Relaxed structures from a DFT study of an O vacancy holding one H in amorphous In-Zn oxide (In:Zn = 2:1)

They can include metastable forms and reference structures, such as a clean host or a free molecule. Learned potentials proposed many of the starting structures, and made any amorphous part.

A periodic cell (HIn48O95Zn24, charge +1), relaxed in r2SCAN:
168
Lattice="12.9793 0 0 0 12.9793 0 0 0 12.9793" pbc="T T T"
O 10.565 5.162 0.074
In 7.397 1.599 0.249
Zn 10.325 3.252 0.399
In 12.533 10.997 0.416
O 0.34 1.75 0.498
In 4.25 7.627 0.511
O 10.904 12.473 0.538
O 2.161 7 0.631
In 10.304 8.649 0.552
O 4.735 5.62 0.653
Zn 7.598 6.755 0.8
O 12.058 7.271 0.79
Zn 7.093 9.949 0.807
O 8.952 10.423 0.768
O 5.301 1.372 0.91
O 8.499 3.14 1.016
In 2.669 4.895 1.048
O 6.275 8.195 1.045
O 3.955 9.66 1.114
Zn 1.879 0.559 1.273
O 7.737 0.119 1.721
O 11.43 9.871 1.843
In 5.649 12.382 1.801
Zn 0.688 7.338 1.938
O 9.231 7.36 1.869
O 0.741 12.008 1.893
In 0.272 3.19 1.985
In 2.284 10.508 2.001
O 11.189 3.72 2.182
In 10.848 5.925 2.179
In 9.687 11.949 2.241
O 3.479 12.43 2.218
O 2.11 2.059 2.524
O 0.997 5.152 2.513
O 7.214 5.708 2.527
In 4.215 2.049 2.748
Zn 8.297 4.094 2.661
O 6.408 10.607 2.684
O 3.835 4.106 2.751
In 5.213 5.596 2.848
O 3.933 7.273 2.943
In 5.056 9.062 2.914
O 1.158 8.969 3.014
O 9.848 0.875 3.38
O 12.114 7.085 3.505
Zn 12.809 12.78 3.476
O 5.647 0.712 3.602
O 12.685 1.806 3.61
In 12.067 9.348 3.716
In 7.721 0.939 3.825
O 9.585 5.422 3.915
In 8.306 7.121 3.87
O 11.384 11.564 3.905
In 10.778 2.619 4.017
O 3.492 10.184 3.985
O 8.545 11.761 4.039
Zn 3.187 12.346 4.12
O 8.172 3.008 4.254
Zn 2.574 8.196 4.262
O 6.445 8.194 4.289
In 0.386 5.679 4.476
In 7.426 10.143 4.536
O 9.144 8.911 4.663
In 1.411 2.099 4.81
O 3.568 2.101 4.836
O 1.309 12.889 4.806
O 5.553 4.921 4.882
O 11.861 4.237 5.029
In 10.092 12.507 5.298
O 1.631 4.239 5.398
Zn 7.395 4.344 5.453
In 3.726 4.117 5.58
O 1.389 7.2 5.622
O 3.947 8.191 5.82
O 12.011 9.313 5.765
O 10.709 1.49 5.925
O 7.682 6.296 5.87
O 8.052 0.577 6.002
In 10.295 5.161 5.972
In 5.614 6.897 5.958
O 3.564 12.306 6.019
In 4.04 10.255 6.114
O 6.245 10.652 6.196
Zn 4.236 1.186 6.39
In 10.092 9.148 6.49
Zn 0.468 8.602 6.766
In 1.464 12.152 6.776
O 10.182 7.035 6.918
O 9.842 11.203 6.929
O 0.805 2.202 6.974
O 8.765 4.023 6.963
O 4.115 5.663 7.015
Zn 2.789 7.062 7.009
O 1.862 10.072 7.007
Zn 6.781 12.521 6.996
In 9.082 1.976 7.217
Zn 0.645 4.237 7.211
Zn 12.082 1.395 7.291
O 3.593 2.887 7.338
Zn 8.126 7.081 7.617
O 12.576 12.519 7.631
O 5.356 0.631 7.808
O 11.774 4.67 7.836
O 6.12 7.61 7.899
O 8.607 9.094 8.224
In 6.418 9.687 8.2
O 4.365 10.382 8.258
O 12.935 7.673 8.447
O 2.292 12.945 8.622
O 10.787 1.887 8.689
In 2.116 2.086 8.696
O 6.229 3.878 8.674
O 1.859 4.857 8.671
In 11.153 6.518 8.695
In 4.103 4.402 8.777
In 9.079 11.305 8.84
O 7.029 11.617 8.758
O 8.03 1.32 8.893
Zn 8.032 4.473 8.857
O 2.89 7.777 8.876
In 2.434 9.819 9.084
In 4.259 12.332 9.147
In 6.074 1.939 9.405
O 8.812 6.383 9.351
Zn 1.341 6.542 9.41
H 10.681 8.404 9.604
In 12.531 12.255 9.636
O 0.525 10.369 9.729
In 11.594 3.498 9.76
In 4.801 7.541 9.847
O 3.81 2.453 9.978
O 0.524 2.467 10.085
O 10.445 12.352 10.083
O 9.269 3.739 10.186
O 6.298 8.897 10.264
In 9.433 1.51 10.41
O 4.558 5.602 10.43
In 8.318 8.413 10.379
In 12.259 8.875 10.36
O 11.499 5.483 10.504
O 5.442 0.229 10.633
O 3.305 11.053 10.658
O 8.442 10.529 10.759
O 0.605 7.398 11.106
Zn 6.885 11.919 11.093
In 9.272 5.494 11.421
O 6.284 2.687 11.612
O 3.786 8.418 11.576
O 0.025 12.461 11.623
O 10.907 2.282 11.748
Zn 1.914 11.882 11.705
O 8.32 0.303 11.778
In 1.509 2.627 11.918
O 9.373 7.622 11.923
In 4.387 1.604 11.976
In 5.569 4.629 11.97
O 11.317 9.912 11.976
In 9.722 11.53 12.034
Zn 4.459 10.244 12.094
O 7.331 5.712 12.175
Zn 1.853 8.408 12.218
O 2.56 0.65 12.338
In 12.512 5.894 12.303
Zn 11.929 0.871 12.55
O 3.373 3.426 12.608
O 5.972 11.254 12.768
O 0.797 4.383 12.903
O 1.462 10.204 12.896

A periodic cell (HIn48O95Zn24, charge +1), relaxed in HSE06:
168
Lattice="12.9793 0 0 0 12.9793 0 0 0 12.9793" pbc="T T T"
O 10.566 5.147 0.065
In 7.386 1.607 0.265
Zn 10.325 3.248 0.421
O 0.359 1.735 0.525
In 4.298 7.619 0.465
In 12.529 10.988 0.458
O 4.787 5.624 0.587
O 2.227 6.957 0.558
In 10.326 8.634 0.587
O 10.896 12.468 0.564
Zn 7.604 6.754 0.808
O 12.08 7.198 0.847
Zn 7.126 9.967 0.811
O 8.992 10.436 0.814
O 5.3 1.365 0.911
O 8.496 3.138 1.015
In 2.726 4.885 0.963
O 6.298 8.211 1.01
O 3.948 9.623 1.094
Zn 1.912 0.529 1.287
O 7.693 0.143 1.747
In 5.61 12.355 1.757
Zn 0.778 7.225 1.89
O 9.259 7.329 1.891
O 11.51 9.789 1.866
O 0.749 11.969 1.913
In 0.358 3.204 1.979
In 2.279 10.456 1.996
O 3.454 12.333 2.149
O 11.278 3.718 2.175
In 10.827 5.865 2.187
In 9.629 12.091 2.264
O 2.163 2.026 2.546
O 1.062 5.181 2.532
O 7.178 5.746 2.517
O 3.88 4.088 2.608
Zn 8.161 4.037 2.671
O 6.401 10.6 2.665
In 4.262 2.076 2.775
In 5.189 5.6 2.836
O 3.943 7.281 2.908
In 5.063 9.055 2.882
O 1.186 8.856 2.986
O 9.674 1.098 3.435
Zn 12.839 12.751 3.499
O 5.501 0.558 3.6
O 12.765 1.817 3.608
O 12.012 6.984 3.593
In 12.106 9.147 3.674
O 11.246 11.743 3.808
In 7.568 0.954 3.87
O 9.487 5.275 3.896
In 8.278 7.082 3.868
In 10.916 2.619 4.019
O 3.507 10.164 3.978
O 7.391 3.026 4.106
O 8.473 11.824 4.052
Zn 3.295 12.339 4.082
Zn 2.61 8.172 4.264
O 6.436 8.208 4.28
In 0.395 5.663 4.488
In 7.417 10.15 4.509
O 9.096 8.884 4.667
In 1.475 2.084 4.819
O 1.344 12.893 4.814
O 3.616 2.188 4.864
O 5.401 5.078 4.889
O 11.839 4.259 5.049
In 10.018 12.562 5.297
O 1.624 4.235 5.413
Zn 7.267 4.352 5.461
O 1.385 7.198 5.625
In 3.698 4.168 5.68
O 12.012 9.338 5.694
O 3.933 8.213 5.843
O 10.723 1.496 5.943
In 10.244 5.166 5.942
O 7.662 6.28 5.863
O 8.048 0.621 6.031
In 5.599 6.948 5.959
O 3.592 12.312 6
In 4.058 10.27 6.113
O 6.261 10.651 6.192
Zn 4.241 1.202 6.406
In 10.098 9.163 6.443
Zn 0.455 8.623 6.749
In 1.499 12.169 6.773
O 8.738 3.99 6.899
O 10.192 7.04 6.885
O 9.856 11.207 6.912
O 0.826 2.195 6.983
Zn 2.785 7.074 7.028
O 1.863 10.095 7.016
Zn 6.792 12.523 7.012
O 4.125 5.694 7.11
Zn 0.637 4.224 7.24
Zn 12.101 1.371 7.307
In 9.111 1.977 7.256
O 3.598 2.901 7.378
Zn 8.134 7.104 7.602
O 12.633 12.518 7.674
O 5.371 0.635 7.821
O 11.756 4.658 7.85
O 6.14 7.651 7.871
O 8.641 9.104 8.224
In 6.439 9.707 8.202
O 4.383 10.403 8.257
O 12.918 7.674 8.429
O 2.346 12.968 8.591
O 10.798 1.874 8.711
In 2.123 2.086 8.713
O 6.235 3.886 8.72
O 1.855 4.876 8.683
In 11.157 6.514 8.669
In 4.098 4.406 8.828
Zn 8.053 4.455 8.85
In 9.113 11.257 8.841
O 7.082 11.616 8.757
O 8.04 1.374 8.929
O 2.883 7.812 8.892
In 2.438 9.847 9.075
In 4.273 12.343 9.158
O 8.848 6.39 9.325
In 6.071 1.945 9.41
Zn 1.327 6.564 9.414
H 10.695 8.438 9.585
O 0.521 10.342 9.741
In 12.515 12.208 9.657
In 11.592 3.502 9.758
In 4.804 7.56 9.821
O 3.828 2.454 9.974
O 0.534 2.498 10.088
O 10.444 12.316 10.088
O 9.306 3.752 10.181
O 6.332 8.869 10.234
In 9.447 1.506 10.432
O 4.607 5.631 10.431
In 8.341 8.412 10.386
In 12.248 8.868 10.388
O 11.521 5.491 10.496
O 5.449 0.244 10.637
O 3.298 11.064 10.649
O 8.459 10.521 10.776
O 0.584 7.401 11.123
Zn 6.909 11.947 11.104
In 9.325 5.515 11.399
O 6.279 2.703 11.635
O 3.813 8.427 11.555
O 0.015 12.452 11.627
Zn 1.907 11.876 11.722
O 8.339 0.31 11.806
O 10.909 2.264 11.764
In 1.482 2.601 11.929
In 5.668 4.667 11.928
O 9.441 7.643 11.905
In 4.382 1.628 11.981
O 11.331 9.908 12.015
O 7.401 5.747 12.147
Zn 4.451 10.253 12.097
In 9.734 11.508 12.058
Zn 1.88 8.405 12.199
O 2.567 0.647 12.328
In 12.507 5.874 12.311
Zn 11.938 0.861 12.577
O 3.325 3.405 12.56
O 5.979 11.253 12.763
O 0.792 4.373 12.927
O 1.452 10.192 12.902

A periodic cell (HIn48O95Zn24, net moment 1 μB), relaxed in r2SCAN:
168
Lattice="12.9793 0 0 0 12.9793 0 0 0 12.9793" pbc="T T T"
O 10.519 5.168 0.043
In 7.369 1.626 0.227
O 0.32 1.724 0.428
Zn 10.321 3.247 0.365
In 12.535 11.023 0.381
In 4.209 7.655 0.529
O 10.927 12.507 0.522
In 10.282 8.668 0.572
O 4.678 5.644 0.684
O 2.112 7.036 0.653
O 12.037 7.262 0.745
Zn 7.643 6.799 0.802
Zn 7.114 9.968 0.822
O 8.969 10.46 0.829
O 5.285 1.366 0.894
O 8.508 3.127 1.015
O 6.278 8.207 1.045
In 2.644 4.908 1.09
O 3.983 9.676 1.123
Zn 1.883 0.547 1.222
O 7.737 0.164 1.713
O 11.502 9.839 1.808
In 5.673 12.372 1.801
In 0.241 3.148 1.933
Zn 0.634 7.453 1.918
O 0.748 12.021 1.871
O 9.273 7.404 1.956
In 2.29 10.51 1.982
O 11.173 3.74 2.168
In 10.844 5.928 2.186
In 9.671 12.044 2.222
O 3.493 12.429 2.191
O 2.119 2.065 2.461
O 0.996 5.072 2.509
Zn 8.285 4.107 2.631
O 7.271 5.75 2.558
In 4.217 2.051 2.714
O 6.478 10.626 2.724
O 3.867 4.124 2.817
In 5.267 5.611 2.843
O 3.993 7.298 2.939
In 5.147 9.081 2.914
O 1.167 9.009 3.07
O 9.85 0.921 3.371
O 12.164 7.091 3.464
Zn 12.811 12.776 3.454
O 5.654 0.734 3.577
O 12.686 1.812 3.588
In 11.956 9.37 3.719
In 7.718 0.98 3.826
O 11.366 11.58 3.882
In 10.778 2.652 4.03
O 9.642 5.474 4.009
In 8.388 7.167 3.963
O 3.554 10.184 3.977
O 8.541 11.808 4.012
Zn 3.217 12.343 4.089
O 8.221 3.053 4.241
Zn 2.663 8.2 4.2
O 6.519 8.226 4.336
In 0.404 5.652 4.439
In 7.562 10.151 4.639
In 1.434 2.093 4.763
O 3.586 2.08 4.808
O 1.334 12.884 4.759
O 5.632 4.957 4.886
O 9.277 8.905 4.851
O 11.881 4.247 5.03
In 10.076 12.519 5.297
O 1.674 4.231 5.377
In 3.787 4.098 5.518
Zn 7.479 4.401 5.463
O 1.421 7.18 5.599
O 3.954 8.193 5.819
O 12.043 9.336 5.758
O 10.737 1.487 5.919
O 8.027 0.665 5.978
O 7.736 6.352 5.977
In 5.656 6.917 6.003
O 3.602 12.316 5.98
In 10.371 5.202 6.063
In 4.13 10.274 6.087
O 6.293 10.656 6.232
Zn 0.738 8.84 6.321
Zn 4.291 1.176 6.374
In 10.245 9.214 6.787
O 9.489 11.219 6.811
In 1.522 12.233 6.759
O 0.852 2.126 6.941
O 8.808 4.059 6.986
O 4.13 5.636 6.97
Zn 2.811 7.026 7.002
O 1.936 10.139 7.004
Zn 6.934 12.529 7.09
In 9.102 2.005 7.206
Zn 0.744 4.155 7.175
O 10.344 7.013 7.156
Zn 12.102 1.36 7.313
O 3.598 2.866 7.304
O 12.613 12.487 7.582
Zn 8.228 7.058 7.725
O 5.402 0.605 7.798
O 11.901 4.576 7.8
O 6.006 7.63 7.964
In 6.44 9.689 8.228
O 4.385 10.373 8.239
O 8.52 8.983 8.311
O 6.203 3.847 8.617
In 11.782 6.492 8.635
O 2.372 12.93 8.593
O 10.781 1.889 8.655
In 2.141 2.039 8.697
In 4.135 4.375 8.734
O 1.925 4.851 8.652
O 11.093 10.075 8.805
O 7.113 11.593 8.831
O 8.012 1.361 8.859
Zn 7.978 4.474 8.88
O 2.846 7.729 8.861
In 9.2 11.141 8.914
In 2.505 9.792 9.098
In 4.312 12.312 9.132
In 6.073 1.931 9.403
O 8.376 6.364 9.55
In 12.3 11.822 9.49
Zn 1.58 6.394 9.658
In 11.591 3.43 9.783
In 4.806 7.52 9.837
O 0.663 10.161 9.896
O 3.81 2.453 9.976
H 10.806 7.659 9.966
O 0.577 2.524 10.066
O 9.234 3.722 10.182
O 10.353 12.469 10.163
O 6.177 8.979 10.338
In 9.404 1.488 10.39
O 4.477 5.587 10.428
In 12.042 8.919 10.358
O 11.544 5.382 10.464
In 8.169 8.376 10.477
O 5.452 0.226 10.632
O 3.356 11.06 10.656
O 8.428 10.473 10.854
O 0.592 7.352 11.019
Zn 6.894 11.889 11.054
In 9.182 5.477 11.408
O 12.944 12.348 11.468
O 6.247 2.693 11.597
O 3.729 8.389 11.566
Zn 1.857 11.861 11.573
O 10.907 2.278 11.721
O 8.266 0.322 11.786
In 1.534 2.643 11.902
In 4.376 1.571 11.959
In 5.483 4.616 11.997
O 11.25 9.917 12.006
O 9.163 7.606 12.089
Zn 4.505 10.214 12.056
In 9.675 11.577 12.071
Zn 1.788 8.419 12.172
O 2.531 0.634 12.28
O 7.278 5.603 12.299
In 12.47 5.864 12.274
Zn 11.981 0.823 12.359
O 3.397 3.434 12.635
O 5.987 11.254 12.776
O 0.806 4.39 12.887
O 1.455 10.194 12.906

A periodic cell (HIn48O95Zn24, net moment 1 μB), relaxed in HSE06:
168
Lattice="12.9793 0 0 0 12.9793 0 0 0 12.9793" pbc="T T T"
O 10.523 5.154 0.041
In 7.366 1.633 0.246
O 0.344 1.727 0.445
Zn 10.321 3.245 0.384
In 12.532 11.014 0.392
In 4.227 7.66 0.505
O 10.917 12.501 0.54
O 4.702 5.666 0.635
O 2.136 7.027 0.63
In 10.291 8.65 0.579
Zn 7.626 6.787 0.828
O 12.037 7.219 0.76
Zn 7.135 9.98 0.821
O 8.996 10.47 0.848
O 5.288 1.359 0.896
O 8.511 3.119 1.033
In 2.674 4.917 1.033
O 6.286 8.222 1.024
O 3.977 9.659 1.112
Zn 1.913 0.527 1.23
O 7.705 0.182 1.742
O 11.546 9.785 1.797
In 5.644 12.352 1.768
In 0.316 3.158 1.932
Zn 0.651 7.404 1.906
O 0.747 11.998 1.869
O 9.283 7.376 1.959
In 2.284 10.485 1.966
O 3.473 12.353 2.142
O 11.248 3.731 2.167
In 10.833 5.893 2.185
In 9.633 12.126 2.23
O 2.162 2.026 2.492
O 1.053 5.078 2.52
O 7.226 5.777 2.566
In 4.254 2.071 2.735
O 3.903 4.104 2.674
Zn 8.191 4.074 2.656
O 6.473 10.621 2.707
In 5.231 5.618 2.84
O 3.992 7.313 2.917
In 5.151 9.078 2.891
O 1.174 8.982 3.058
O 9.747 1.048 3.42
O 12.142 7.051 3.475
Zn 12.853 12.745 3.471
O 5.545 0.609 3.576
O 12.763 1.805 3.585
In 11.983 9.33 3.688
O 11.31 11.647 3.83
In 7.61 0.974 3.862
In 10.917 2.626 4.024
O 9.565 5.368 3.98
In 8.356 7.129 3.96
O 3.579 10.176 3.981
O 8.514 11.831 4.014
Zn 3.302 12.333 4.066
O 7.604 3.052 4.154
Zn 2.679 8.204 4.202
O 6.508 8.235 4.325
In 0.415 5.649 4.438
In 7.55 10.147 4.608
In 1.494 2.08 4.774
O 3.632 2.161 4.835
O 1.372 12.886 4.773
O 5.484 5.081 4.896
O 9.223 8.872 4.856
O 11.865 4.273 5.025
In 10.037 12.543 5.288
O 1.665 4.236 5.391
Zn 7.352 4.395 5.486
In 3.756 4.139 5.625
O 1.413 7.191 5.603
O 12.026 9.348 5.71
O 3.941 8.213 5.836
O 10.753 1.483 5.924
O 8.049 0.668 5.997
In 10.327 5.183 6.038
O 7.697 6.326 5.967
In 5.632 6.956 6.003
O 3.627 12.32 5.973
In 4.149 10.285 6.088
O 6.309 10.65 6.225
Zn 0.716 8.857 6.321
Zn 4.292 1.187 6.394
In 10.231 9.212 6.748
O 9.544 11.224 6.814
In 1.553 12.237 6.762
O 0.869 2.131 6.946
O 8.785 4.022 6.935
Zn 2.804 7.045 7.016
O 1.934 10.148 7.005
O 4.128 5.662 7.066
O 10.335 7 7.108
Zn 6.94 12.525 7.097
In 9.125 1.995 7.229
Zn 0.73 4.154 7.202
Zn 12.12 1.342 7.324
O 3.602 2.872 7.345
O 12.673 12.494 7.63
Zn 8.21 7.067 7.708
O 5.42 0.608 7.81
O 11.874 4.569 7.802
O 6.014 7.664 7.944
In 6.456 9.705 8.229
O 4.398 10.395 8.237
O 8.536 8.987 8.297
O 6.202 3.84 8.645
In 11.733 6.477 8.62
O 2.418 12.957 8.567
O 10.79 1.884 8.665
In 2.141 2.045 8.714
O 1.916 4.844 8.683
In 4.132 4.371 8.787
O 11.108 10.065 8.819
O 7.154 11.59 8.827
O 8.028 1.397 8.885
Zn 7.989 4.457 8.888
O 2.846 7.758 8.877
In 9.226 11.12 8.915
In 2.511 9.816 9.088
In 4.323 12.325 9.141
In 6.079 1.93 9.409
O 8.399 6.359 9.528
In 12.299 11.805 9.506
Zn 1.567 6.417 9.649
In 11.589 3.426 9.791
In 4.811 7.535 9.818
H 10.831 7.657 9.914
O 0.671 10.156 9.889
O 3.821 2.452 9.979
O 0.581 2.527 10.075
O 9.26 3.729 10.188
O 10.353 12.455 10.169
O 6.21 8.955 10.312
In 9.42 1.478 10.406
O 4.537 5.61 10.429
In 12.056 8.917 10.369
O 11.564 5.373 10.463
In 8.193 8.373 10.462
O 5.46 0.241 10.634
O 3.354 11.073 10.645
O 8.443 10.47 10.857
O 0.572 7.359 11.026
Zn 6.917 11.911 11.066
In 9.215 5.491 11.396
O 12.935 12.338 11.48
O 6.244 2.71 11.623
O 3.748 8.397 11.555
Zn 1.855 11.865 11.585
O 10.911 2.264 11.729
O 8.283 0.332 11.813
In 1.527 2.637 11.908
In 4.377 1.598 11.966
In 5.546 4.647 11.984
O 9.24 7.619 12.036
O 11.263 9.907 12.016
Zn 4.488 10.227 12.065
In 9.69 11.559 12.078
Zn 1.802 8.416 12.162
O 2.543 0.641 12.273
O 7.329 5.621 12.292
In 12.467 5.851 12.276
Zn 11.99 0.819 12.392
O 3.371 3.435 12.6
O 5.989 11.256 12.774
O 0.808 4.391 12.893
O 1.449 10.192 12.904

A periodic cell (HIn48O95Zn24, charge -1), relaxed in r2SCAN:
168
Lattice="12.9793 0 0 0 12.9793 0 0 0 12.9793" pbc="T T T"
O 10.564 5.186 0.086
In 7.384 1.631 0.265
Zn 10.307 3.275 0.398
In 12.547 11.011 0.386
O 0.311 1.718 0.467
In 4.242 7.635 0.535
In 10.315 8.675 0.549
O 10.923 12.503 0.546
O 2.162 7.004 0.643
O 4.746 5.617 0.667
O 12.072 7.3 0.738
Zn 7.104 9.974 0.803
O 8.96 10.445 0.808
O 5.29 1.378 0.904
Zn 7.622 6.765 0.863
O 6.296 8.212 1.046
O 8.487 3.162 1.055
In 2.666 4.89 1.056
O 3.998 9.681 1.119
Zn 1.879 0.562 1.232
O 7.748 0.152 1.734
O 11.443 9.896 1.833
In 5.668 12.394 1.801
Zn 0.676 7.405 1.905
O 9.25 7.388 1.887
O 0.752 12.024 1.877
In 0.259 3.168 1.952
In 2.308 10.529 1.956
O 11.18 3.725 2.192
In 10.856 5.938 2.168
In 9.717 11.98 2.25
O 3.494 12.44 2.224
O 2.112 2.062 2.476
O 1.006 5.103 2.504
O 7.236 5.728 2.58
In 4.199 2.043 2.746
Zn 8.336 4.118 2.703
O 6.452 10.638 2.702
O 3.849 4.111 2.776
In 5.233 5.594 2.869
O 3.995 7.298 2.902
In 5.12 9.087 2.909
O 1.156 9.035 2.963
O 9.863 0.907 3.391
O 12.14 7.103 3.449
Zn 12.833 12.79 3.465
O 5.66 0.74 3.594
O 12.704 1.816 3.609
In 12.077 9.373 3.706
In 7.732 0.965 3.83
In 8.336 7.132 3.926
O 11.4 11.583 3.905
In 10.803 2.639 4.044
O 9.621 5.447 3.963
O 3.528 10.175 3.978
O 8.562 11.787 4.028
Zn 3.168 12.338 4.117
Zn 2.65 8.232 4.169
O 8.173 3.032 4.286
O 6.479 8.224 4.315
In 0.414 5.676 4.434
In 7.482 10.162 4.574
O 9.195 8.912 4.694
O 3.547 2.085 4.829
O 1.304 12.894 4.825
In 1.395 2.113 4.851
O 5.57 4.946 4.915
O 11.887 4.254 5.026
In 10.103 12.524 5.304
O 1.647 4.25 5.43
O 1.492 7.224 5.357
Zn 7.427 4.385 5.495
In 3.746 4.104 5.588
O 12.042 9.311 5.762
O 10.753 1.489 5.943
O 7.685 6.338 5.925
O 3.956 8.199 5.852
O 8.074 0.618 5.994
In 5.607 6.918 6.021
O 3.573 12.295 6
In 10.374 5.17 6.069
In 4.076 10.255 6.124
O 6.282 10.668 6.216
Zn 4.24 1.161 6.398
In 10.132 9.132 6.543
Zn 0.589 8.592 6.595
O 9.692 11.178 6.837
In 1.482 12.169 6.811
O 0.797 2.208 6.989
O 8.79 4.057 6.985
O 4.061 5.674 7.019
Zn 2.683 7.048 6.985
O 10.253 7.028 7.028
O 1.894 10.085 7.016
Zn 6.894 12.531 7.061
In 9.1 2.008 7.217
Zn 0.686 4.288 7.241
O 3.641 2.858 7.326
Zn 12.1 1.353 7.371
Zn 8.185 7.064 7.684
O 12.59 12.478 7.676
O 5.391 0.583 7.796
O 11.821 4.688 7.845
O 0.559 7.14 7.896
O 6.119 7.65 7.941
In 6.465 9.723 8.217
O 8.628 9.038 8.27
O 4.396 10.395 8.263
O 2.349 0.038 8.58
O 6.219 3.849 8.59
O 10.761 1.927 8.669
In 2.11 2.155 8.717
In 11.6 6.663 8.669
In 4.149 4.395 8.773
O 1.946 4.653 8.792
O 7.187 11.614 8.785
O 8.008 1.388 8.878
Zn 7.983 4.491 8.894
O 3.013 7.74 8.899
In 9.252 11.186 8.899
In 2.466 9.745 9.096
H 11.038 10.366 9.089
In 4.247 12.336 9.148
In 6.052 1.93 9.38
Zn 1.568 6.436 9.494
O 8.456 6.38 9.491
In 12.341 11.889 9.624
In 11.577 3.497 9.759
O 0.583 10.152 9.839
In 4.877 7.541 9.856
O 3.857 2.441 9.973
O 0.501 2.466 10.106
O 9.237 3.751 10.198
O 10.366 12.538 10.201
In 12.006 8.784 10.345
O 6.267 8.99 10.31
In 9.393 1.536 10.419
O 4.639 5.594 10.435
In 8.255 8.394 10.423
O 11.506 5.434 10.499
O 5.449 0.224 10.628
O 3.321 11.045 10.649
O 8.455 10.507 10.827
O 0.688 7.308 11.043
Zn 6.906 11.913 11.048
In 9.318 5.538 11.377
O 6.283 2.712 11.62
O 3.805 8.404 11.595
Zn 1.888 11.87 11.629
O 0 12.389 11.558
O 8.26 0.337 11.805
O 10.877 2.301 11.767
In 1.491 2.63 11.918
O 9.488 7.66 11.863
In 4.384 1.615 11.965
In 5.643 4.664 11.997
O 11.29 9.949 11.976
Zn 4.496 10.234 12.069
In 9.682 11.591 12.079
Zn 1.836 8.403 12.155
O 2.555 0.634 12.304
O 7.398 5.732 12.251
In 12.53 5.898 12.267
Zn 11.941 0.853 12.418
O 3.346 3.414 12.622
O 5.986 11.27 12.769
O 0.782 4.373 12.921
O 1.478 10.192 12.894
